Relaxed structures from a DFT study of interstitial H in amorphous InGaZnO4 of low density (4.75 g/cm³)

They can include metastable forms and reference structures, such as a clean host or a free molecule. Learned potentials proposed many of the starting structures, and made any amorphous part.

A periodic cell (Ga24HIn24O96Zn24, charge +1), relaxed in HSE06:
169
Lattice="13.7055 0 0 0 13.7055 0 0 0 13.7055" pbc="T T T"
Zn 12.066 11.43 0.046
O 2.186 12.718 0.012
In 6.945 1.494 0.074
O 7.488 8.239 0.162
Zn 1.063 10.914 0.257
O 13.089 1.018 0.366
Ga 7.622 6.415 0.368
Ga 3.116 8.323 0.385
O 4.852 7.993 0.701
O 10.301 11.559 0.726
In 3.964 11.463 0.795
O 8.546 0.516 0.94
Ga 10.361 7.509 0.853
Zn 3.712 2.086 0.984
O 6.294 5.267 0.959
O 11.78 6.314 0.958
O 5.852 10.667 1.009
In 10.327 4.436 1.115
In 0.048 6.895 1.134
O 2.488 9.964 1.157
O 5.545 2.339 1.252
O 9.164 6.148 1.271
O 2.124 7.111 1.297
In 1.008 0.152 1.385
O 13.495 12.036 1.395
Ga 6.39 8.959 1.546
Zn 12.219 1.951 1.742
O 8.735 3.152 1.886
Zn 5.009 6.456 1.921
O 2.236 1.7 2.07
Zn 6.771 3.732 2.085
O 10.575 8.7 2.166
O 11.804 3.7 2.282
O 13.474 8.643 2.293
In 9.718 10.577 2.364
Ga 9.143 1.459 2.499
O 7.813 9.804 2.56
O 3.9 12.329 2.679
O 10.865 0.938 2.799
O 0.592 5.669 2.812
Zn 1.566 9.125 2.888
O 3.823 5.359 2.956
Ga 2.298 6.321 3.04
O 6.033 7.771 3.012
Ga 12.005 8.753 3.386
In 13.267 11.803 3.456
O 1.217 13.361 3.492
O 13.325 1.882 3.559
In 13.317 4.102 3.676
O 11.573 10.597 3.661
Ga 2.484 12.035 3.811
O 6.341 3.822 3.916
O 1.26 10.714 3.936
O 2.551 7.89 3.959
In 1.73 1.64 4.086
O 9.012 11.579 4.134
O 8.394 1.178 4.188
Zn 5.098 12.7 4.179
Ga 7.582 10.318 4.275
Ga 11.89 1.001 4.373
Zn 4.856 4.848 4.484
O 1.378 3.569 4.737
Ga 5.948 7.889 4.83
O 12.257 12.978 4.819
O 5.81 0.675 4.916
O 11.856 8.054 5.001
O 6.483 11.633 4.996
Zn 10.74 11.778 5.08
In 7.258 2.661 5.221
O 12.173 4.903 5.194
O 3.4 12.405 5.332
In 7.912 13.176 5.271
O 7.353 8.974 5.46
O 5.724 6.275 5.666
O 4.698 8.977 5.69
O 2.936 1.752 5.942
O 11.375 1.808 5.926
In 12.894 6.721 6.016
In 2.757 8.29 6.028
In 10.724 3.794 6.056
O 3.885 4.448 6.154
O 1.212 6.869 6.205
Ga 4.692 1.162 6.267
Ga 2.314 3.565 6.309
O 8.726 3.45 6.445
O 9.767 12.703 6.482
Zn 6.066 9.939 6.704
Ga 2.961 11.627 6.894
O 5.959 2.417 6.995
Ga 4.656 5.858 7.093
O 2.044 10.004 7.058
Zn 10.799 0.505 7.3
O 7.287 13.421 7.349
O 4.48 0.014 7.682
O 3.431 7.048 7.702
O 4.59 11.088 7.719
O 1.433 4.079 7.813
O 10.703 4.806 7.86
Zn 8.736 12.005 7.938
Zn 7.622 1.421 8.142
O 13.081 6.482 8.082
O 7.126 10.843 8.093
In 1.493 6.17 8.18
O 1.942 12.438 8.212
Ga 5.888 12.446 8.155
O 9.529 1.547 8.386
Zn 9.32 3.597 8.444
Ga 5.416 3.188 8.621
H 4.226 10.713 8.625
In 2.754 0.647 8.744
O 5.223 5.007 8.661
O 0.826 1.327 8.909
In 1.498 10.48 9.046
O 11.626 13.47 9.049
Zn 0.284 3.124 9.067
Ga 11.868 5.554 9.064
O 3.933 2.369 9.34
O 6.855 2.5 9.593
Zn 13.593 13.479 9.557
O 9.201 11.677 9.753
Zn 7.823 10.236 9.89
O 3.486 10.537 9.851
O 13.401 11.432 9.917
O 12.649 4.128 9.968
O 5.946 12.684 9.982
Zn 10.287 0.958 10.072
O 2.147 6.084 10.163
O 0.763 8.911 10.224
In 11.197 11.732 10.16
O 9.445 3.599 10.338
In 4.148 5.718 10.358
O 11.268 6.654 10.444
O 8.672 8.506 10.375
O 11.432 9.71 10.711
O 3.187 0.07 10.776
O 5.177 7.407 10.838
Zn 4.215 12.153 10.821
Ga 10.357 8.216 10.943
Ga 8.069 2.684 11.026
Ga 13.235 9.903 11.101
O 8.559 0.82 11.205
Zn 11.221 3.473 11.193
Ga 7.036 13.455 11.204
In 4.303 9.26 11.255
O 6.429 9.785 11.276
In 4.32 2.072 11.38
Zn 1.377 7.38 11.404
O 11.432 1.604 11.462
O 0.388 0.089 11.565
O 4.678 4.137 11.611
In 7.12 7.825 11.602
Ga 2.079 0.215 12.246
O 5.816 0.797 12.166
O 11.329 12.713 12.233
O 7.492 5.958 12.287
O 2.75 8.442 12.326
Ga 12.529 0.543 12.38
In 11.896 6.137 12.416
O 4.396 11.173 12.472
O 7.662 12.281 12.477
O 7.466 3.124 12.66
Zn 6.162 4.583 12.711
O 0.078 6.83 12.723
O 10.499 7.786 12.751
O 13.364 10.35 12.846
O 2.937 1.728 12.91
O 11.06 4.336 12.888
Zn 6.418 10.876 12.895
In 9.432 12.96 13.211

A periodic cell (Ga24HIn24O96Zn24, charge -1), relaxed in r2SCAN:
169
Lattice="13.7055 0 0 0 13.7055 0 0 0 13.7055" pbc="T T T"
In 6.967 1.562 0.087
Zn 12.024 11.421 0.117
O 2.177 12.684 0.083
O 7.493 8.298 0.196
Zn 1.027 10.915 0.246
Ga 7.581 6.472 0.349
O 13.168 1.159 0.382
Ga 3.102 8.298 0.397
O 4.844 8.014 0.749
Ga 10.359 7.505 0.834
O 10.229 11.326 0.803
In 3.952 11.464 0.819
O 6.256 5.312 0.921
O 11.74 6.251 0.934
O 8.466 0.434 0.959
O 5.865 10.683 1.038
Zn 3.711 2.059 1.075
In 10.274 4.404 1.101
In 0.023 6.845 1.097
O 9.134 6.141 1.218
O 2.453 9.94 1.155
O 5.535 2.37 1.283
O 2.11 7.046 1.277
In 0.996 0.16 1.439
O 13.47 12.03 1.43
Ga 6.398 8.989 1.604
Zn 12.167 1.924 1.76
O 8.652 3.093 1.783
Zn 4.98 6.47 1.955
Zn 6.718 3.792 2.059
O 2.237 1.701 2.166
O 10.58 8.596 2.231
O 13.488 8.596 2.27
O 11.633 3.625 2.388
Ga 9.09 1.412 2.452
In 9.775 10.487 2.559
O 7.804 9.804 2.662
O 3.883 12.332 2.703
O 10.805 0.859 2.786
O 0.519 5.612 2.804
O 3.794 5.327 2.939
Zn 1.579 9.107 2.865
Ga 2.241 6.258 3.032
O 6.021 7.769 3.055
Ga 12.051 8.653 3.405
In 13.267 11.761 3.503
O 1.182 13.328 3.54
O 13.267 1.816 3.551
In 13.195 4.062 3.709
O 11.653 10.474 3.788
O 6.392 4.015 3.893
Ga 2.491 12.023 3.866
O 8.198 1.075 4.028
O 2.49 7.827 3.954
O 1.29 10.668 3.955
In 1.659 1.616 4.174
Zn 5.074 12.852 4.195
Ga 11.837 0.906 4.367
Ga 7.54 10.348 4.368
O 9.163 11.352 4.416
Zn 4.825 4.897 4.505
O 5.439 0.965 4.776
O 1.252 3.585 4.761
O 6.554 11.841 4.844
Ga 5.844 7.938 4.87
O 12.217 12.905 4.874
O 11.78 7.898 4.977
In 6.974 2.506 5.064
O 11.998 4.816 5.232
In 8.154 13.133 5.271
O 3.377 12.524 5.359
Zn 10.902 11.509 5.479
O 7.219 9.04 5.575
O 5.649 6.317 5.712
O 4.59 9.039 5.656
O 11.377 1.808 5.888
In 10.479 3.697 6.029
In 12.82 6.601 6.039
In 2.681 8.313 6.027
O 2.718 1.8 6.091
O 3.712 4.562 6.099
O 1.134 6.872 6.24
Ga 4.514 1.283 6.305
Ga 2.174 3.635 6.345
O 8.562 2.997 6.358
O 9.839 12.851 6.522
Zn 5.993 10.008 6.796
O 5.753 2.589 6.917
O 2.078 10.059 7.043
Ga 3.109 11.653 6.955
Ga 4.557 5.873 7.121
H 11.347 10.699 7.208
Zn 10.986 0.565 7.326
O 7.292 13.63 7.252
O 4.787 11.258 7.535
O 4.476 0.166 7.737
O 3.361 7.095 7.748
Zn 7.848 1.725 7.85
O 1.31 4.133 7.864
O 10.628 4.728 7.854
Zn 8.714 12.299 8
O 12.982 6.481 8.117
O 7.276 10.991 8.139
Ga 5.911 12.588 8.106
In 1.42 6.231 8.241
O 2.008 12.48 8.21
O 9.684 1.451 8.547
Ga 5.418 3.189 8.642
O 5.143 5.021 8.673
In 2.727 0.682 8.796
Zn 9.868 3.316 8.811
O 11.775 13.344 8.847
In 1.548 10.5 9.039
In 11.386 11.253 8.983
O 0.805 1.358 9.079
Zn 0.228 3.128 9.139
Ga 11.789 5.525 9.083
O 3.921 2.428 9.415
O 6.966 2.559 9.462
O 9.478 11.918 9.724
Zn 13.54 13.5 9.698
O 13.433 11.406 9.8
Zn 7.903 10.421 9.916
O 12.551 4.101 10.002
O 3.363 10.604 10.001
O 5.958 12.761 9.962
Zn 10.266 0.313 10.145
O 2.076 6.084 10.215
O 0.717 8.914 10.232
In 4.094 5.74 10.38
O 11.154 6.603 10.446
O 8.698 8.648 10.386
O 11.459 9.667 10.47
O 9.495 3.692 10.591
O 3.215 0.105 10.833
O 5.161 7.429 10.843
Zn 4.235 12.156 10.752
Ga 10.376 8.25 10.924
Ga 8.082 2.651 10.975
Ga 13.188 9.985 11.068
O 8.559 0.818 11.221
O 11.623 1.386 11.164
In 4.272 9.295 11.248
O 6.424 9.848 11.239
Ga 7.026 13.478 11.227
Zn 11.257 3.224 11.304
In 4.29 2.077 11.449
Zn 1.312 7.439 11.414
In 7.12 7.903 11.559
O 4.629 4.167 11.659
O 0.403 13.647 11.673
O 5.812 0.799 12.218
Ga 2.103 0.165 12.304
O 7.491 6.029 12.258
O 2.741 8.404 12.341
In 11.846 6.042 12.38
O 7.682 12.205 12.401
Ga 12.543 0.518 12.459
O 4.414 11.23 12.493
O 7.42 3.155 12.592
Zn 6.167 4.639 12.652
O 0.033 6.765 12.694
O 10.537 7.798 12.734
O 11.326 12.852 12.65
O 13.311 10.351 12.839
Zn 6.387 10.878 12.906
O 2.925 1.693 13.009
O 11.194 4.167 12.958
In 9.391 12.807 13.335

A periodic cell (Ga24HIn24O96Zn24, charge -1), relaxed in HSE06:
169
Lattice="13.7055 0 0 0 13.7055 0 0 0 13.7055" pbc="T T T"
In 6.929 1.522 0.075
Zn 12.019 11.451 0.123
O 2.18 12.7 0.076
O 7.483 8.285 0.197
Zn 1.023 10.935 0.237
Ga 7.589 6.468 0.346
O 13.189 1.169 0.406
Ga 3.11 8.297 0.392
Ga 10.37 7.513 0.83
O 4.841 8.017 0.772
O 10.224 11.336 0.83
In 3.957 11.444 0.816
O 6.274 5.307 0.932
O 11.757 6.276 0.935
O 8.455 0.469 0.971
O 5.861 10.672 1.04
Zn 3.699 2.084 1.062
In 10.303 4.424 1.107
In 0.037 6.836 1.109
O 2.45 9.942 1.129
O 9.153 6.145 1.194
O 5.535 2.364 1.27
O 2.112 7.067 1.29
In 1.01 0.16 1.436
O 13.475 12.044 1.435
Ga 6.404 8.982 1.608
Zn 12.191 1.941 1.788
O 8.697 3.126 1.816
Zn 4.999 6.47 1.96
Zn 6.748 3.778 2.057
O 2.237 1.701 2.161
O 10.579 8.597 2.234
O 13.483 8.572 2.285
O 11.686 3.667 2.366
Ga 9.093 1.438 2.467
In 9.773 10.474 2.567
O 7.808 9.807 2.66
O 3.872 12.336 2.68
O 10.808 0.9 2.802
O 0.543 5.603 2.796
Zn 1.57 9.113 2.863
O 3.8 5.351 2.955
Ga 2.249 6.276 3.039
O 6.033 7.769 3.066
Ga 12.046 8.655 3.411
In 13.261 11.774 3.496
O 1.176 13.351 3.531
O 13.262 1.843 3.585
In 13.201 4.09 3.726
O 11.662 10.479 3.775
Ga 2.481 12.046 3.846
O 6.388 3.974 3.889
O 1.282 10.695 3.922
O 2.468 7.838 3.971
O 8.217 1.082 4.051
In 1.651 1.637 4.155
Zn 5.071 12.848 4.18
Ga 11.837 0.921 4.383
Ga 7.543 10.343 4.365
O 9.165 11.346 4.411
Zn 4.842 4.885 4.504
O 5.471 0.948 4.792
O 1.253 3.594 4.758
O 6.569 11.848 4.799
Ga 5.871 7.912 4.881
O 12.213 12.912 4.857
O 11.777 7.9 4.982
In 6.99 2.506 5.082
O 12.004 4.825 5.248
O 3.371 12.506 5.341
In 8.144 13.126 5.262
Zn 10.9 11.521 5.465
O 7.226 9.036 5.566
O 5.684 6.291 5.722
O 4.603 8.975 5.69
O 11.368 1.812 5.904
O 2.737 1.804 6.037
In 10.495 3.703 6.05
In 2.677 8.301 6.037
O 3.728 4.552 6.096
In 12.805 6.622 6.058
Ga 4.518 1.271 6.298
Ga 2.191 3.628 6.327
O 1.112 6.89 6.254
O 8.569 3.025 6.368
O 9.817 12.843 6.519
Zn 5.976 9.96 6.821
O 5.761 2.566 6.925
Ga 3.094 11.642 6.937
O 2.075 10.044 7.047
Ga 4.571 5.862 7.115
H 11.366 10.695 7.236
Zn 10.935 0.569 7.341
O 7.285 13.595 7.255
O 4.772 11.259 7.5
O 4.463 0.163 7.734
O 3.354 7.065 7.725
O 1.331 4.119 7.848
O 10.599 4.769 7.848
Zn 7.827 1.689 7.852
Zn 8.691 12.233 7.979
O 12.989 6.463 8.119
O 7.235 10.943 8.122
Ga 5.894 12.565 8.102
In 1.426 6.206 8.226
O 2.012 12.461 8.206
O 9.675 1.518 8.538
Ga 5.415 3.182 8.641
O 5.13 5.008 8.674
In 2.729 0.651 8.81
Zn 9.711 3.419 8.787
O 11.715 13.35 8.898
In 1.555 10.496 9.04
In 11.365 11.25 8.997
O 0.813 1.333 9.065
Zn 0.241 3.111 9.115
Ga 11.789 5.517 9.079
O 3.934 2.4 9.419
O 6.977 2.589 9.452
O 9.434 11.785 9.685
Zn 13.518 13.499 9.704
O 13.425 11.405 9.781
Zn 7.922 10.354 9.88
O 12.555 4.087 9.965
O 3.367 10.588 10.005
O 5.958 12.741 9.957
Zn 10.286 0.444 10.147
O 2.092 6.089 10.193
O 0.731 8.939 10.254
In 4.099 5.738 10.378
O 8.699 8.576 10.369
O 11.179 6.592 10.457
O 11.464 9.651 10.464
O 9.47 3.69 10.603
O 3.201 0.09 10.839
O 5.169 7.428 10.801
Zn 4.232 12.146 10.766
Ga 10.384 8.233 10.916
Ga 8.064 2.643 10.986
Ga 13.183 9.999 11.062
O 8.546 0.812 11.175
O 11.628 1.436 11.213
In 4.29 9.286 11.234
Ga 7.026 13.464 11.215
Zn 11.255 3.278 11.29
O 6.442 9.82 11.251
In 4.28 2.085 11.445
Zn 1.328 7.437 11.41
In 7.116 7.871 11.536
O 4.625 4.17 11.656
O 0.385 13.67 11.684
O 5.806 0.805 12.182
Ga 2.088 0.177 12.299
O 7.47 6.02 12.263
O 2.792 8.366 12.33
In 11.868 6.072 12.395
Ga 12.539 0.549 12.49
O 4.423 11.21 12.498
O 7.664 12.252 12.456
O 7.399 3.119 12.604
Zn 6.162 4.619 12.674
O 0.056 6.761 12.71
O 10.555 7.811 12.732
O 11.299 12.911 12.712
O 13.302 10.392 12.824
Zn 6.4 10.866 12.907
O 2.921 1.706 12.989
O 11.192 4.213 12.954
In 9.377 12.81 13.389

A periodic cell (Ga24HIn24O96Zn24, charge -1), relaxed in r2SCAN:
169
Lattice="13.7055 0 0 0 13.7055 0 0 0 13.7055" pbc="T T T"
In 6.967 1.545 0.114
Zn 12.045 11.488 0.106
O 2.181 12.701 0.058
O 7.514 8.27 0.189
Zn 1.041 10.924 0.236
O 13.2 1.199 0.386
Ga 7.622 6.442 0.364
Ga 3.136 8.311 0.382
O 4.872 7.995 0.738
Ga 10.412 7.484 0.817
O 10.256 11.354 0.804
In 3.967 11.481 0.81
O 11.79 6.223 0.901
O 8.459 0.447 1.042
O 6.3 5.283 0.955
O 5.866 10.665 1.045
Zn 3.722 2.072 1.059
In 10.316 4.391 1.065
In 0.065 6.839 1.075
O 2.474 9.952 1.141
O 9.182 6.133 1.222
O 5.544 2.38 1.3
O 2.154 7.052 1.261
In 1.016 0.171 1.433
O 13.493 12.048 1.432
Ga 6.42 8.971 1.591
Zn 12.192 1.914 1.783
O 8.698 3.119 1.835
Zn 5.012 6.453 1.945
Zn 6.759 3.771 2.112
O 2.262 1.701 2.169
O 10.622 8.589 2.208
O 13.52 8.587 2.253
O 11.695 3.642 2.36
Ga 9.12 1.447 2.51
In 9.801 10.476 2.541
O 7.835 9.783 2.635
O 3.894 12.374 2.683
O 10.835 0.866 2.803
O 0.582 5.603 2.769
Zn 1.601 9.116 2.851
O 3.833 5.327 2.96
Ga 2.287 6.274 3.019
O 6.053 7.747 3.042
Ga 12.084 8.659 3.389
In 13.277 11.773 3.504
O 1.194 13.336 3.539
O 13.295 1.823 3.589
In 13.283 4.054 3.675
O 11.671 10.477 3.773
Ga 2.506 12.033 3.844
O 6.417 3.957 3.948
O 2.514 7.842 3.942
O 1.308 10.678 3.938
O 8.327 1.167 4.161
In 1.704 1.602 4.186
Zn 5.087 12.878 4.178
Ga 7.558 10.336 4.337
Ga 11.855 0.912 4.395
O 9.167 11.361 4.386
Zn 4.854 4.87 4.519
O 1.34 3.576 4.758
O 6.553 11.823 4.782
O 5.591 0.932 4.859
Ga 5.887 7.911 4.854
O 12.225 12.905 4.883
O 11.828 7.916 4.97
In 7.112 2.582 5.221
O 12.13 4.847 5.196
O 3.392 12.533 5.34
In 8.108 13.131 5.256
O 7.249 9.027 5.545
Zn 10.893 11.526 5.466
O 4.622 8.997 5.647
O 5.69 6.297 5.713
O 11.351 1.811 5.901
In 10.613 3.769 5.994
In 12.886 6.636 6.032
In 2.708 8.303 6.024
O 2.8 1.775 6.1
O 3.819 4.486 6.16
O 1.205 6.827 6.221
Ga 4.593 1.23 6.342
Ga 2.239 3.611 6.359
O 8.659 3.288 6.481
O 9.787 12.827 6.517
Zn 5.991 9.944 6.798
Ga 3.083 11.638 6.92
O 5.877 2.494 7.04
O 2.061 10.041 7.028
Ga 4.606 5.876 7.132
H 11.354 10.733 7.208
Zn 10.834 0.601 7.335
O 7.231 13.489 7.268
O 4.741 11.194 7.507
O 3.398 7.085 7.747
O 4.482 0.132 7.786
O 10.684 4.735 7.838
O 1.351 4.111 7.862
Zn 8.676 12.168 7.96
Zn 7.6 1.464 8.114
O 13.033 6.489 8.107
O 7.21 10.882 8.145
Ga 5.866 12.472 8.145
In 1.459 6.206 8.24
O 1.987 12.476 8.166
O 9.503 1.462 8.516
Zn 9.385 3.464 8.483
Ga 5.372 3.208 8.689
O 5.191 5.038 8.7
In 2.694 0.677 8.768
O 11.668 13.389 8.884
O 0.766 1.35 9.033
In 1.542 10.524 9.03
In 11.345 11.272 8.992
Zn 0.236 3.135 9.143
Ga 11.814 5.524 9.055
O 3.85 2.453 9.4
O 6.818 2.48 9.628
O 9.4 11.784 9.691
Zn 13.473 13.531 9.693
O 13.407 11.445 9.781
Zn 7.923 10.355 9.92
O 12.622 4.165 10.028
O 3.358 10.636 10.009
O 5.969 12.735 9.989
Zn 10.253 0.476 10.125
O 2.11 6.105 10.217
O 0.722 8.956 10.236
O 9.405 3.7 10.364
In 4.122 5.754 10.409
O 11.187 6.608 10.42
O 8.701 8.584 10.393
O 11.456 9.676 10.47
O 3.196 0.124 10.818
O 5.182 7.447 10.845
Zn 4.221 12.185 10.781
Ga 10.394 8.237 10.917
Ga 8.092 2.664 11.013
Zn 11.164 3.323 11.127
Ga 13.178 10.021 11.058
O 8.571 0.822 11.236
O 11.607 1.485 11.167
In 4.3 9.32 11.229
Ga 7.032 13.476 11.249
O 6.452 9.843 11.267
In 4.298 2.072 11.425
Zn 1.334 7.474 11.396
In 7.132 7.885 11.596
O 0.378 0.011 11.658
O 4.672 4.157 11.657
O 5.819 0.815 12.226
Ga 2.081 0.198 12.29
O 7.496 5.999 12.275
In 11.894 6.03 12.343
O 2.77 8.428 12.327
Ga 12.531 0.616 12.457
O 4.441 11.248 12.495
O 7.674 12.256 12.478
O 7.507 3.151 12.661
Zn 6.195 4.598 12.69
O 0.071 6.773 12.675
O 10.58 7.789 12.723
O 11.326 12.945 12.686
O 13.316 10.405 12.824
O 11.095 4.192 12.854
Zn 6.41 10.881 12.92
O 2.933 1.712 12.996
In 9.4 12.854 13.383

A periodic cell (Ga24HIn24O96Zn24, charge -1), relaxed in HSE06:
169
Lattice="13.7055 0 0 0 13.7055 0 0 0 13.7055" pbc="T T T"
In 6.944 1.527 0.096
Zn 12.035 11.505 0.113
O 2.178 12.721 0.056
O 7.498 8.261 0.19
Zn 1.035 10.952 0.227
O 13.213 1.21 0.4
Ga 7.626 6.442 0.365
Ga 3.135 8.312 0.381
Ga 10.42 7.493 0.822
O 4.861 8.007 0.765
O 10.241 11.341 0.818
In 3.969 11.46 0.814
O 11.8 6.246 0.907
O 8.444 0.475 1.044
Zn 3.709 2.095 1.045
O 6.311 5.285 0.962
O 5.864 10.662 1.048
In 10.331 4.408 1.075
In 0.072 6.831 1.089
O 2.465 9.957 1.118
O 9.195 6.138 1.204
O 5.543 2.381 1.274
O 2.147 7.076 1.278
In 1.02 0.177 1.428
O 13.49 12.066 1.435
Ga 6.42 8.969 1.596
Zn 12.207 1.936 1.801
O 8.726 3.142 1.854
Zn 5.024 6.458 1.951
Zn 6.775 3.762 2.108
O 2.258 1.703 2.16
O 10.612 8.582 2.226
O 11.727 3.677 2.345
O 13.507 8.562 2.273
Ga 9.114 1.465 2.519
In 9.794 10.46 2.547
O 7.833 9.784 2.637
O 3.881 12.369 2.669
O 10.832 0.904 2.81
O 0.6 5.592 2.76
Zn 1.585 9.121 2.85
O 3.834 5.353 2.973
Ga 2.288 6.29 3.026
O 6.064 7.75 3.053
Ga 12.074 8.663 3.405
In 13.268 11.789 3.495
O 1.188 13.36 3.529
O 13.286 1.851 3.607
In 13.276 4.084 3.69
O 11.674 10.488 3.754
Ga 2.491 12.054 3.83
O 6.407 3.917 3.943
O 1.293 10.705 3.907
O 2.487 7.853 3.96
O 8.329 1.166 4.172
In 1.691 1.628 4.161
Zn 5.081 12.862 4.174
Ga 7.561 10.331 4.338
Ga 11.851 0.932 4.399
O 9.165 11.358 4.375
Zn 4.867 4.86 4.516
O 1.323 3.583 4.758
O 6.565 11.822 4.759
O 5.616 0.904 4.87
Ga 5.91 7.888 4.866
O 12.219 12.918 4.862
O 11.832 7.944 4.997
In 7.126 2.587 5.232
O 12.122 4.872 5.205
O 3.381 12.51 5.329
In 8.091 13.131 5.252
Zn 10.886 11.538 5.443
O 7.254 9.024 5.543
O 5.721 6.274 5.722
O 4.631 8.94 5.676
O 11.345 1.824 5.906
O 2.818 1.785 6.035
In 10.624 3.782 6.013
In 2.703 8.293 6.034
O 3.816 4.492 6.148
In 12.867 6.66 6.059
O 1.179 6.852 6.239
Ga 4.594 1.222 6.328
Ga 2.248 3.606 6.337
O 8.666 3.33 6.458
O 9.766 12.816 6.507
Zn 5.975 9.904 6.817
Ga 3.075 11.629 6.912
O 5.871 2.486 7.027
O 2.064 10.029 7.037
Ga 4.614 5.866 7.124
H 11.371 10.721 7.224
Zn 10.813 0.59 7.328
O 7.229 13.462 7.281
O 4.735 11.198 7.482
O 3.392 7.061 7.726
O 4.47 0.131 7.775
O 1.37 4.102 7.847
O 10.676 4.758 7.843
Zn 8.664 12.112 7.942
Zn 7.603 1.424 8.14
O 13.041 6.474 8.117
O 7.183 10.848 8.145
Ga 5.856 12.457 8.145
In 1.465 6.187 8.227
O 1.999 12.458 8.175
O 9.507 1.495 8.493
Zn 9.353 3.504 8.479
Ga 5.373 3.197 8.676
O 5.173 5.023 8.695
In 2.707 0.647 8.791
O 11.648 13.385 8.899
O 0.789 1.33 9.028
In 1.556 10.513 9.036
In 11.349 11.263 8.989
Zn 0.256 3.122 9.124
Ga 11.82 5.518 9.064
O 3.871 2.425 9.407
O 6.836 2.507 9.6
O 9.397 11.694 9.652
Zn 13.467 13.526 9.69
O 13.41 11.436 9.766
Zn 7.932 10.295 9.894
O 12.626 4.142 10.002
O 3.369 10.614 10.014
O 5.964 12.727 9.986
Zn 10.269 0.554 10.114
O 2.129 6.106 10.197
O 0.738 8.972 10.259
O 9.406 3.691 10.367
In 4.13 5.752 10.403
O 11.21 6.6 10.439
O 8.705 8.532 10.393
O 11.467 9.66 10.46
O 3.187 0.109 10.829
O 5.194 7.442 10.813
Zn 4.218 12.171 10.797
Ga 10.405 8.227 10.916
Ga 8.086 2.665 11.004
Zn 11.172 3.353 11.144
Ga 13.178 10.028 11.053
O 8.55 0.823 11.18
O 11.601 1.509 11.201
In 4.316 9.305 11.224
Ga 7.027 13.474 11.24
O 6.462 9.818 11.283
In 4.287 2.085 11.426
Zn 1.347 7.462 11.397
In 7.131 7.863 11.585
O 0.361 0.026 11.667
O 4.667 4.163 11.655
O 5.812 0.827 12.2
Ga 2.066 0.211 12.288
O 7.485 5.996 12.282
O 2.813 8.39 12.32
In 11.906 6.056 12.365
Ga 12.524 0.632 12.479
O 4.442 11.23 12.507
O 7.662 12.294 12.509
O 7.493 3.126 12.653
Zn 6.196 4.588 12.702
O 0.087 6.761 12.693
O 10.596 7.805 12.73
O 13.307 10.438 12.811
O 11.298 12.992 12.754
O 11.103 4.229 12.867
Zn 6.418 10.88 12.922
O 2.923 1.729 12.976
In 9.383 12.847 13.433
